Relaxed structures from a DFT study of a free-standing (112) film of 12 cation layers cut from tetragonal (P42/nmc) Hf0.5Zr0.5O2; indexed on a 3.6 × 3.6 × 5.2 Å cell, Hf and Zr in alternate planes, bare

They can include metastable forms, forms that only their symmetry keeps from distorting, and reference structures, such as a clean host or a free molecule. Many lattices were held, and may come from another functional. Learned potentials proposed many of the starting structures, and made any amorphous part.

A film (12 Hf, 48 O and 12 Zr atoms), relaxed in r2SCAN+rVV10:
72
Lattice="5.0625 0 0 0 7.2434 0 0 0 35.3" pbc="T T F"
O 1.942 2.17 7.002
O 4.354 5.139 7.302
Zr 2.806 0.593 7.787
Hf 2.902 3.86 7.809
O 1.917 5.906 7.771
O 4.201 2.258 7.888
Zr 0.28 5.634 8.968
O 4.301 0.131 9.177
O 1.442 3.73 9.287
O 1.744 0.826 9.492
Hf 0.102 2.119 9.625
O 3.943 4.112 9.683
O 1.21 5.779 10.97
O 3.864 1.902 11.146
Zr 2.483 4.161 11.252
Hf 2.473 0.382 11.423
O 1.299 2.389 11.527
O 3.637 5.992 11.584
O 3.746 3.866 12.92
O 1.153 0.245 12.966
Zr 4.989 2.253 13.104
Hf 4.959 5.86 13.1
O 1.241 4.325 13.23
O 3.688 0.634 13.311
O 1.239 2.166 14.725
O 3.767 5.711 14.754
Hf 2.458 4.11 14.9
Zr 2.451 0.497 14.963
O 3.763 2.509 15.113
O 1.245 6.075 15.135
O 3.75 0.358 16.561
O 1.235 3.95 16.563
Hf 4.997 2.362 16.746
Zr 5.008 5.959 16.744
O 1.22 0.747 16.911
O 3.769 4.318 16.939
O 3.753 2.174 18.389
O 1.237 5.848 18.36
Hf 2.466 0.561 18.552
Zr 2.478 4.207 18.556
O 1.222 2.564 18.739
O 3.766 6.216 18.737
O 1.234 0.414 20.186
O 3.78 4.091 20.163
Zr 4.985 2.424 20.337
Hf 4.991 6.056 20.398
O 1.24 4.457 20.545
O 3.773 0.757 20.575
O 1.161 2.291 21.988
O 3.776 5.842 22.069
Zr 2.462 0.67 22.196
Hf 2.432 4.308 22.198
O 3.688 2.679 22.334
O 1.218 6.302 22.379
O 1.112 4.177 23.717
O 3.837 0.536 23.773
Hf 5.01 2.544 23.875
Zr 5.02 6.008 24.05
O 1.341 1.025 24.154
O 3.749 4.39 24.331
O 1.419 6.059 25.617
Hf 2.642 0.807 25.675
O 4.284 2.099 25.807
O 3.982 6.44 26.015
O 1.781 2.794 26.125
Zr 2.82 4.537 26.333
O 1.679 0.668 27.412
Zr 0.283 2.331 27.512
O 4.46 4.263 27.527
Hf 0.38 6.309 27.493
O 1.834 5.033 27.999
O 4.481 0.756 28.298

A film (12 Hf, 48 O and 12 Zr atoms), relaxed in r2SCAN+rVV10:
72
Lattice="5.0625 0 0 0 7.2434 0 0 0 35.3" pbc="T T F"
O 2.094 2.165 7.009
O 4.51 5.131 7.304
Zr 2.959 0.588 7.793
Hf 3.056 3.854 7.812
O 2.073 5.901 7.777
O 4.355 2.253 7.891
Zr 0.434 5.626 8.969
O 4.456 0.126 9.18
O 1.594 3.725 9.291
O 1.897 0.822 9.498
Hf 0.255 2.114 9.628
O 4.094 4.106 9.687
O 1.362 5.774 10.973
O 4.016 1.896 11.149
Zr 2.634 4.157 11.255
Hf 2.623 0.377 11.429
O 1.449 2.385 11.531
O 3.788 5.988 11.587
O 3.894 3.863 12.925
O 1.299 0.241 12.969
Zr 0.075 2.251 13.106
Hf 0.045 5.855 13.105
O 1.387 4.32 13.236
O 3.833 0.632 13.315
O 1.382 2.158 14.731
O 3.906 5.713 14.754
Hf 2.604 4.104 14.909
Zr 2.596 0.495 14.966
O 3.904 2.502 15.119
O 1.382 6.076 15.137
O 3.882 0.353 16.574
O 1.36 3.952 16.556
Zr 0.08 5.958 16.738
Hf 0.073 2.355 16.755
O 1.348 0.732 16.924
O 3.887 4.331 16.93
O 3.853 2.204 18.36
O 1.324 5.812 18.4
Hf 2.6 0.586 18.569
Zr 2.611 4.183 18.553
O 1.316 2.576 18.733
O 3.853 6.201 18.751
O 1.288 0.453 20.148
O 3.831 4.045 20.207
Hf 0.097 6.039 20.33
Zr 0.074 2.438 20.394
O 3.814 0.843 20.535
O 1.296 4.384 20.587
O 3.908 5.913 21.955
O 1.257 2.197 22.097
Zr 2.642 0.693 22.208
Hf 2.599 4.316 22.211
O 1.384 6.285 22.311
O 3.822 2.711 22.435
O 3.991 0.57 23.712
O 1.174 4.134 23.741
Zr 0.062 6.155 23.857
Hf 0.075 2.357 24.049
O 3.619 4.744 24.134
O 1.355 0.76 24.363
O 3.672 2.456 25.597
Zr 2.42 4.443 25.71
O 0.732 5.678 25.796
O 1.097 2.799 25.998
O 3.258 6.482 26.193
Hf 2.277 0.984 26.336
O 3.432 4.337 27.419
O 0.635 0.614 27.511
Zr 4.728 2.721 27.54
Hf 4.809 5.983 27.481
O 3.227 1.512 28.019
O 0.644 4.422 28.291

A film (12 Hf, 48 O and 12 Zr atoms), relaxed in r2SCAN+rVV10:
72
Lattice="5.0625 0 0 0 7.2434 0 0 0 34.4" pbc="T T F"
O 1.143 2.056 7.023
O 3.975 4.931 7.046
O 3.589 2.148 7.195
Zr 2.334 0.456 7.436
Hf 2.414 3.789 7.51
O 1.499 5.774 7.549
O 4.141 0.071 8.343
Hf 4.881 2.007 8.773
Zr 4.851 5.462 8.788
O 1.073 3.682 9.127
O 1.603 0.849 9.222
O 3.585 3.737 9.227
O 4.172 1.429 10.637
O 1.086 5.837 10.621
O 3.612 5.93 10.734
Zr 2.321 4.128 10.924
Hf 2.367 0.331 11.07
O 1.662 2.286 11.521
O 4.189 3.814 11.956
Hf 4.878 5.749 12.438
Zr 4.879 2.008 12.573
O 1.09 0.158 12.757
O 3.62 0.283 12.84
O 1.637 4.687 12.838
O 1.088 2.35 14.276
O 4.18 5.199 14.281
O 3.62 2.466 14.382
Zr 2.346 0.631 14.538
Hf 2.358 4.127 14.662
O 1.679 6.064 15.183
O 4.207 0.34 15.584
Hf 4.885 2.278 16.098
Zr 4.88 5.776 16.227
O 1.091 3.935 16.377
O 1.651 1.213 16.473
O 3.621 4.057 16.478
O 4.182 1.718 17.925
O 1.089 6.118 17.921
O 3.622 6.24 18.02
Zr 2.348 4.399 18.17
Hf 2.354 0.653 18.299
O 1.674 2.592 18.811
O 4.21 4.111 19.213
Hf 4.888 6.048 19.735
Zr 4.876 2.301 19.86
O 1.088 0.467 20.014
O 3.619 0.582 20.122
O 1.649 4.977 20.117
O 1.088 2.649 21.558
O 3.62 2.774 21.64
O 4.167 5.488 21.559
Zr 2.346 0.924 21.824
Hf 2.346 4.426 21.959
O 1.656 6.362 22.44
O 4.194 0.647 22.875
Hf 4.897 2.601 23.327
Zr 4.851 6.046 23.474
O 1.08 4.247 23.663
O 1.641 1.505 23.761
O 3.616 4.339 23.778
O 4.133 2.085 25.176
O 1.052 6.441 25.17
O 3.603 6.496 25.271
Hf 2.35 0.928 25.624
Zr 2.318 4.716 25.61
O 1.608 2.864 26.052
O 4.032 4.404 26.845
Hf 4.943 6.39 26.888
Zr 4.865 2.479 26.961
O 1.058 0.787 27.201
O 3.675 0.879 27.377
O 1.443 5.248 27.351
